Relaxed surfaces of MgSO4 (I41/amd)

Miller indices refer to the conventional cell with roughly a = 6.4 Å, c = 5.8 Å. A slab's termination, or an adsorbate's site, needn't be the most stable one. Unless it was free, the lattice is the bulk crystal's, which may come from another functional.

A (101) slab (6 Mg, 24 O and 6 S atoms), relaxed in r2SCAN:
36
Lattice="5.437 0 0 -1.4913 5.2285 0 0 0 26.1388" pbc="T T F"
O 3.17 2.243 6.963
O -0.805 4.179 6.963
O 0.134 1.95 7.099
Mg 1.687 0.779 7.241
S 4.425 2.815 7.484
O 1.781 4.811 7.922
O 4.376 2.852 8.98
S 1.522 5.006 9.335
O 1.818 0.68 9.418
O 4.189 0.336 10.07
O 1.308 3.723 10.07
Mg 0.155 1.935 10.333
Mg 2.781 4.056 11.582
O 0.414 0.286 11.988
O 1.811 2.137 11.988
O 4.495 2.762 12.015
O 1.29 5.181 12.473
S 1.607 0.839 12.639
S 4.358 2.866 13.5
O 3.184 3.752 13.666
O 1.47 0.942 14.124
O 4.154 1.567 14.15
O 0.114 3.418 14.15
Mg 1.693 4.877 14.556
Mg 0.373 1.77 15.806
O 1.776 3.369 16.069
O 3.166 5.21 16.069
O 4.147 3.025 16.721
S 2.951 3.927 16.804
O 1.589 0.852 17.159
O 2.693 4.122 18.216
S 1.54 0.89 18.655
Mg 4.278 2.926 18.898
O 0.394 1.754 19.04
O 2.795 1.462 19.175
O -0.158 4.754 19.175
